Relaxed structures: Pm-3m TiIr3(100) on Fm-3m CdF2(111)

5 cells of TiIr3(100) on 6 of CdF2(111), with [010] along [10-1]; the film is strained by +2.9% and −1.0% in the plane and −0.7% along its normal. The learned potential PET-MAD placed the film on the substrate, for up to three pairs of terminations. DFT then relaxed up to 6 Å on each side of the interface, with the rest of the substrate held and the rest of the film rigid, and the same atoms of each slab alone.

The interface (36 Cd, 72 F, 45 Ir and 15 Ti atoms), relaxed in r2SCAN+rVV10:
168
Lattice="3.8031 0 0 0 19.7617 0 0 0 43.2" pbc="T T F"
F 0.002 0.004 7.377
F 1.903 3.297 7.377
F 0.002 6.591 7.377
F 1.903 9.885 7.377
F 0.002 13.178 7.377
F 1.903 16.472 7.377
Cd 1.905 1.1 8.156
Cd 0.004 4.394 8.156
Cd 1.905 7.687 8.156
Cd 0.004 10.981 8.156
Cd 1.905 14.275 8.156
Cd 0.004 17.568 8.156
F 0.002 2.197 8.951
F 1.904 5.491 8.951
F 0.002 8.784 8.951
F 1.904 12.078 8.951
F 0.002 15.372 8.951
F 1.904 18.665 8.951
F 1.903 1.099 10.495
F 0.001 4.393 10.495
F 1.903 7.686 10.495
F 0.001 10.98 10.495
F 1.903 14.273 10.495
F 0.001 17.567 10.495
Cd 0.001 2.196 11.258
Cd 1.902 5.489 11.258
Cd 0.001 8.783 11.258
Cd 1.902 12.077 11.258
Cd 0.001 15.37 11.258
Cd 1.902 18.664 11.258
F 0 0 12.04
F 1.901 3.293 12.04
F 0 6.587 12.04
F 1.901 9.88 12.04
F 0 13.174 12.04
F 1.901 16.468 12.04
F 0 2.196 13.579
F 1.902 5.489 13.579
F 0 8.783 13.579
F 1.902 12.077 13.579
F 0 15.37 13.579
F 1.902 18.664 13.579
Cd 0 0 14.355
Cd 1.902 3.294 14.355
Cd 0 6.587 14.355
Cd 1.902 9.881 14.355
Cd 0 13.174 14.355
Cd 1.902 16.468 14.355
F 1.902 1.098 15.132
F 0 4.391 15.132
F 1.902 7.685 15.132
F 0 10.979 15.132
F 1.902 14.272 15.132
F 0 17.566 15.132
F 0 0 16.684
F 1.902 3.294 16.684
F 0 6.587 16.684
F 1.902 9.881 16.684
F 0 13.174 16.684
F 1.902 16.468 16.684
Cd 1.902 1.098 17.461
Cd 0 4.391 17.461
Cd 1.902 7.685 17.461
Cd 0 10.979 17.461
Cd 1.902 14.272 17.461
Cd 0 17.566 17.461
F 0 2.196 18.237
F 1.902 5.489 18.237
F 0 8.783 18.237
F 1.902 12.077 18.237
F 0 15.37 18.237
F 1.902 18.664 18.237
F 1.893 7.657 19.729
F 1.928 1.103 19.817
F 0.032 4.355 19.783
F 3.751 11.036 19.761
F 1.916 14.261 19.822
F 0.029 17.587 19.818
Cd 1.941 5.459 20.488
Cd 3.692 8.837 20.491
Cd 0.036 2.201 20.627
Cd 1.885 12.035 20.574
Cd 0.028 15.379 20.571
Cd 1.937 18.683 20.606
F 0.048 6.634 21.189
F 1.744 9.815 21.236
F 0.04 0.042 21.429
F 1.949 3.303 21.41
F 0.023 13.151 21.418
F 1.957 16.482 21.395
F 1.999 5.578 22.749
F 3.484 8.885 22.845
F 1.925 11.766 22.872
F 0.101 15.354 22.876
F 1.959 18.701 22.93
F 0.075 2.308 22.988
Cd 0.175 6.822 23.366
Cd 0.457 13.165 23.645
Cd 1.89 16.411 23.739
Cd 0.143 0.033 23.75
Cd 1.945 3.461 23.79
Cd 1.534 9.763 23.935
F 2.454 14.029 24.499
F 3.628 17.579 24.567
F 2.248 1.285 24.752
F 0.065 5.247 24.849
F 2.111 6.953 24.817
F 3.421 11.188 24.837
Ir 1.138 8.322 26.336
Ir 1.099 0.192 26.426
Ir 1.152 4.074 26.393
Ir 1.083 12.197 26.424
Ti 3.012 2.213 26.454
Ti 3.002 6.162 26.474
Ti 3.061 10.097 26.493
Ti 2.958 14.182 26.474
Ir 1.123 16.078 26.462
Ti 3.05 18.09 26.459
Ir 3.017 4.209 28.238
Ir 1.122 6.203 28.192
Ir 3.038 8.16 28.243
Ir 3.001 12.148 28.222
Ir 3.047 0.267 28.267
Ir 1.129 2.24 28.271
Ir 1.15 10.143 28.266
Ir 1.076 14.119 28.276
Ir 2.997 16.091 28.271
Ir 1.126 18.068 28.279
Ir 1.131 0.272 30.209
Ti 3.027 2.239 30.211
Ir 1.119 4.227 30.191
Ti 3.024 6.193 30.193
Ir 1.126 8.167 30.188
Ti 3.026 10.156 30.216
Ir 1.119 12.13 30.186
Ti 3.011 14.107 30.224
Ir 1.108 16.085 30.208
Ti 3.023 18.065 30.221
Ir 3.023 0.27 32.082
Ir 1.12 2.246 32.071
Ir 3.023 4.222 32.082
Ir 1.12 6.198 32.071
Ir 3.023 8.174 32.082
Ir 1.12 10.151 32.071
Ir 3.023 12.127 32.082
Ir 1.12 14.103 32.071
Ir 3.023 16.079 32.082
Ir 1.12 18.055 32.071
Ir 1.12 0.268 34.013
Ti 3.024 2.25 33.998
Ir 1.12 4.221 34.013
Ti 3.024 6.202 33.998
Ir 1.12 8.173 34.013
Ti 3.024 10.154 33.998
Ir 1.12 12.125 34.013
Ti 3.024 14.107 33.998
Ir 1.12 16.078 34.013
Ti 3.024 18.059 33.998
Ir 3.023 0.272 35.808
Ir 1.126 2.244 35.783
Ir 3.023 4.224 35.808
Ir 1.126 6.196 35.783
Ir 3.023 8.176 35.808
Ir 1.126 10.149 35.783
Ir 3.023 12.129 35.808
Ir 1.126 14.101 35.783
Ir 3.023 16.081 35.808
Ir 1.126 18.053 35.783

The strained slab of Pm-3m TiIr3(100) alone (45 Ir and 15 Ti atoms), relaxed in r2SCAN+rVV10:
60
Lattice="3.8031 0 0 0 19.7617 0 0 0 23.04" pbc="T T F"
Ir 1.15 0.287 6.843
Ir 1.15 4.24 6.843
Ir 1.15 8.192 6.843
Ir 1.15 12.145 6.843
Ir 1.15 16.097 6.844
Ti 3.051 2.268 6.945
Ti 3.051 6.22 6.945
Ti 3.051 10.172 6.945
Ti 3.051 14.125 6.945
Ti 3.051 18.077 6.945
Ir 3.052 0.289 8.684
Ir 1.15 2.265 8.692
Ir 3.052 4.242 8.684
Ir 1.15 6.218 8.693
Ir 3.052 8.194 8.684
Ir 1.15 10.17 8.692
Ir 3.052 12.146 8.684
Ir 1.15 14.122 8.693
Ir 3.052 16.099 8.684
Ir 1.15 18.075 8.693
Ir 1.15 0.289 10.62
Ir 1.15 4.242 10.62
Ir 1.15 8.194 10.62
Ir 1.15 12.146 10.62
Ir 1.15 16.099 10.62
Ti 3.051 2.267 10.652
Ti 3.051 6.219 10.652
Ti 3.051 10.171 10.652
Ti 3.052 14.124 10.652
Ti 3.051 18.076 10.652
Ir 3.052 0.289 12.514
Ir 1.149 2.266 12.503
Ir 3.052 4.242 12.514
Ir 1.149 6.218 12.503
Ir 3.052 8.194 12.514
Ir 1.149 10.17 12.503
Ir 3.052 12.146 12.514
Ir 1.149 14.123 12.503
Ir 3.052 16.099 12.514
Ir 1.149 18.075 12.503
Ir 1.149 0.288 14.444
Ti 3.053 2.269 14.43
Ir 1.149 4.24 14.444
Ti 3.053 6.221 14.43
Ir 1.149 8.193 14.444
Ti 3.053 10.174 14.43
Ir 1.149 12.145 14.444
Ti 3.053 14.126 14.43
Ir 1.149 16.097 14.444
Ti 3.053 18.079 14.43
Ir 3.052 0.291 16.239
Ir 1.155 2.264 16.215
Ir 3.052 4.243 16.239
Ir 1.155 6.216 16.215
Ir 3.052 8.196 16.239
Ir 1.155 10.168 16.215
Ir 3.052 12.148 16.239
Ir 1.155 14.121 16.215
Ir 3.052 16.1 16.239
Ir 1.155 18.073 16.215

The interface (36 Cd, 72 F, 45 Ir and 15 Ti atoms), relaxed in r2SCAN+rVV10:
168
Lattice="3.8031 0 0 0 19.7617 0 0 0 43.2" pbc="T T F"
F 0.002 0.004 7.217
F 1.903 3.297 7.217
F 0.002 6.591 7.217
F 1.903 9.885 7.217
F 0.002 13.178 7.217
F 1.903 16.472 7.217
Cd 1.905 1.1 7.996
Cd 0.004 4.394 7.996
Cd 1.905 7.687 7.996
Cd 0.004 10.981 7.996
Cd 1.905 14.275 7.996
Cd 0.004 17.568 7.996
F 0.002 2.197 8.791
F 1.904 5.491 8.791
F 0.002 8.784 8.791
F 1.904 12.078 8.791
F 0.002 15.372 8.791
F 1.904 18.665 8.791
F 1.903 1.099 10.335
F 0.001 4.393 10.335
F 1.903 7.686 10.335
F 0.001 10.98 10.335
F 1.903 14.273 10.335
F 0.001 17.567 10.335
Cd 0.001 2.196 11.098
Cd 1.902 5.489 11.098
Cd 0.001 8.783 11.098
Cd 1.902 12.077 11.098
Cd 0.001 15.37 11.098
Cd 1.902 18.664 11.098
F 0 0 11.88
F 1.901 3.293 11.88
F 0 6.587 11.88
F 1.901 9.88 11.88
F 0 13.174 11.88
F 1.901 16.468 11.88
F 0 2.196 13.419
F 1.902 5.489 13.419
F 0 8.783 13.419
F 1.902 12.077 13.419
F 0 15.37 13.419
F 1.902 18.664 13.419
Cd 0 0 14.195
Cd 1.902 3.294 14.195
Cd 0 6.587 14.195
Cd 1.902 9.881 14.195
Cd 0 13.174 14.195
Cd 1.902 16.468 14.195
F 1.902 1.098 14.972
F 0 4.391 14.972
F 1.902 7.685 14.972
F 0 10.979 14.972
F 1.902 14.272 14.972
F 0 17.566 14.972
F 0 0 16.524
F 1.902 3.294 16.524
F 0 6.587 16.524
F 1.902 9.881 16.524
F 0 13.174 16.524
F 1.902 16.468 16.524
Cd 1.902 1.098 17.301
Cd 0 4.391 17.301
Cd 1.902 7.685 17.301
Cd 0 10.979 17.301
Cd 1.902 14.272 17.301
Cd 0 17.566 17.301
F 0 2.196 18.077
F 1.902 5.489 18.077
F 0 8.783 18.077
F 1.902 12.077 18.077
F 0 15.37 18.077
F 1.902 18.664 18.077
F 1.902 1.094 19.605
F 3.803 4.41 19.624
F 1.901 7.708 19.633
F 0 10.941 19.636
F 1.902 14.308 19.628
F 0 17.583 19.627
Cd 0 2.17 20.384
Cd 1.901 5.504 20.352
Cd 1.901 12.04 20.391
Cd 0 15.419 20.384
Cd 1.902 18.692 20.444
Cd 3.803 8.812 20.47
F 1.902 3.276 21.12
F 3.802 13.171 21.058
F 0.001 0.025 21.187
F 3.802 6.637 21.174
F 1.901 16.525 21.238
F 1.901 9.832 21.304
F 1.901 5.441 22.624
F 3.802 2.211 22.719
F 1.9 12.077 22.672
F 3.802 15.343 22.68
F 1.901 18.857 22.762
F 3.802 8.807 22.93
Cd 3.802 13.242 23.314
Cd 1.9 3.318 23.409
Cd 3.802 6.58 23.436
Cd 3.803 0.029 23.622
Cd 1.901 16.526 23.569
Cd 1.901 9.87 23.808
F 0 17.551 24.008
F 3.802 4.419 24.217
F 1.9 14.24 24.248
F 1.9 1.31 24.41
F 1.901 7.269 24.423
F 3.802 11.336 24.363
Ir 3.798 4.253 26.446
Ir 3.799 0.228 26.53
Ir 1.897 2.286 26.462
Ir 1.897 6.199 26.503
Ir 3.799 8.257 26.527
Ir 3.799 12.023 26.465
Ir 1.897 14.139 26.453
Ir 3.798 16.156 26.486
Ir 1.897 18.038 26.513
Ir 1.897 10.157 26.586
Ir 1.897 4.225 28.248
Ti 3.799 14.127 28.242
Ir 1.897 0.295 28.289
Ti 3.798 2.298 28.279
Ti 3.799 6.197 28.293
Ir 1.897 8.163 28.304
Ir 1.897 12.222 28.26
Ir 1.897 16.046 28.307
Ti 3.798 18.055 28.324
Ti 3.798 10.165 28.373
Ir 3.799 0.289 30.229
Ir 1.897 2.258 30.231
Ir 3.799 4.237 30.223
Ir 1.897 6.214 30.239
Ir 3.799 8.187 30.246
Ir 1.897 10.169 30.233
Ir 3.799 12.147 30.23
Ir 1.897 14.122 30.243
Ir 3.799 16.095 30.231
Ir 1.897 18.071 30.227
Ir 1.897 0.285 32.129
Ti 3.797 2.263 32.066
Ir 1.897 4.238 32.129
Ti 3.797 6.216 32.066
Ir 1.897 8.19 32.129
Ti 3.797 10.168 32.066
Ir 1.897 12.142 32.129
Ti 3.797 14.12 32.066
Ir 1.897 16.095 32.129
Ti 3.797 18.073 32.066
Ir 1.899 2.262 34.035
Ir 1.899 6.215 34.035
Ir 1.899 10.167 34.035
Ir 1.899 14.119 34.035
Ir 1.899 18.072 34.035
Ir 3.802 0.284 34.051
Ir 3.802 4.236 34.051
Ir 3.802 8.188 34.051
Ir 3.802 12.141 34.051
Ir 3.802 16.093 34.051
Ti 3.803 2.264 35.816
Ti 3.803 6.216 35.816
Ti 3.803 10.168 35.816
Ti 3.803 14.121 35.816
Ti 3.803 18.073 35.816
Ir 1.901 0.283 35.922
Ir 1.901 4.235 35.922
Ir 1.901 8.187 35.922
Ir 1.901 12.14 35.922
Ir 1.901 16.092 35.922

The strained slab of Pm-3m TiIr3(100) alone (45 Ir and 15 Ti atoms), relaxed in r2SCAN+rVV10:
60
Lattice="3.8031 0 0 0 19.7617 0 0 0 23.04" pbc="T T F"
Ir 3.796 0.34 6.793
Ir 1.895 2.315 6.806
Ir 3.796 4.292 6.793
Ir 1.895 6.267 6.806
Ir 3.796 8.245 6.793
Ir 1.895 10.22 6.806
Ir 3.796 12.197 6.793
Ir 1.895 14.172 6.806
Ir 3.796 16.149 6.793
Ir 1.895 18.124 6.806
Ir 1.894 0.339 8.611
Ti 3.796 2.316 8.605
Ir 1.894 4.291 8.611
Ti 3.796 6.269 8.605
Ir 1.894 8.244 8.611
Ti 3.796 10.221 8.605
Ir 1.894 12.196 8.611
Ti 3.796 14.173 8.605
Ir 1.894 16.148 8.611
Ti 3.796 18.126 8.605
Ir 3.795 0.339 10.542
Ir 1.894 2.315 10.542
Ir 3.795 4.292 10.542
Ir 1.894 6.268 10.542
Ir 3.795 8.244 10.542
Ir 1.894 10.22 10.542
Ir 3.795 12.196 10.542
Ir 1.894 14.172 10.542
Ir 3.795 16.149 10.542
Ir 1.894 18.125 10.542
Ir 1.894 0.339 12.446
Ti 3.794 2.317 12.383
Ir 1.894 4.291 12.446
Ti 3.794 6.269 12.383
Ir 1.894 8.243 12.446
Ti 3.794 10.222 12.383
Ir 1.894 12.196 12.446
Ti 3.794 14.174 12.383
Ir 1.894 16.148 12.446
Ti 3.794 18.126 12.383
Ir 3.799 0.337 14.368
Ir 1.895 2.316 14.351
Ir 3.799 4.289 14.368
Ir 1.895 6.268 14.351
Ir 3.799 8.242 14.368
Ir 1.895 10.22 14.351
Ir 3.799 12.194 14.368
Ir 1.895 14.173 14.351
Ir 3.799 16.146 14.368
Ir 1.895 18.125 14.351
Ti 3.799 2.317 16.133
Ti 3.799 6.269 16.133
Ti 3.799 10.222 16.133
Ti 3.799 14.174 16.133
Ti 3.799 18.126 16.133
Ir 1.898 0.336 16.239
Ir 1.898 4.288 16.239
Ir 1.898 8.241 16.239
Ir 1.898 12.193 16.239
Ir 1.898 16.145 16.239
